Relaxed crystal structures

Li2Pb2Te3 (R-3m), relaxed in r2SCAN:
{"group": "R-3m", "cell": {"a": 4.632, "c": 34.013}, "sites": [["Li", "6c", 0, 0, 0.1384], ["Pb", "6c", 0, 0, 0.3886], ["Te", "3a", 0, 0, 0], ["Te", "6c", 0, 0, 0.2215]]}

Na2Pb2Te3 (R-3m), relaxed in r2SCAN:
{"group": "R-3m", "cell": {"a": 4.828, "c": 34.83}, "sites": [["Na", "6c", 0, 0, 0.137], ["Pb", "6c", 0, 0, 0.3849], ["Te", "3a", 0, 0, 0], ["Te", "6c", 0, 0, 0.2294]]}

NaLiPb2Te3 (R3m), relaxed in r2SCAN:
{"group": "R3m", "cell": {"a": 4.684, "c": 36.212}, "sites": [["Na", "3a", 0, 0, 0.14], ["Li", "3a", 0, 0, 0.8772], ["Pb", "3a", 0, 0, 0.3854], ["Pb", "3a", 0, 0, 0.6155], ["Te", "3a", 0, 0, -0.0033], ["Te", "3a", 0, 0, 0.2245], ["Te", "3a", 0, 0, 0.7673]]}

Na2SrPb2Te4 (R-3m), relaxed in r2SCAN:
{"group": "R-3m", "cell": {"a": 4.81, "c": 46.575}, "sites": [["Sr", "3a", 0, 0, 0], ["Na", "6c", 0, 0, 0.1887], ["Pb", "6c", 0, 0, 0.4136], ["Te", "6c", 0, 0, 0.2924], ["Te", "6c", 0, 0, 0.1195]]}

Li2Pb2Te3 (R-3m), relaxed in r2SCAN:
{"group": "R-3m", "cell": {"a": 4.624, "c": 67.956}, "sites": [["Li", "6c", 0, 0, 0.4584], ["Li", "6c", 0, 0, 0.1803], ["Pb", "6c", 0, 0, 0.3056], ["Pb", "6c", 0, 0, 0.0832], ["Te", "3a", 0, 0, 0], ["Te", "3b", 0, 0, 0.5], ["Te", "6c", 0, 0, 0.3888], ["Te", "6c", 0, 0, 0.2218]]}

Li2Pb2Te3 (P-3m1), relaxed in r2SCAN:
{"group": "P-3m1", "cell": {"a": 4.567, "c": 11.742}, "sites": [["Li", "2d", "1/3", "2/3", 0.4275], ["Pb", "2d", "1/3", "2/3", 0.1618], ["Te", "1a", 0, 0, 0], ["Te", "2d", "1/3", "2/3", 0.6663]]}
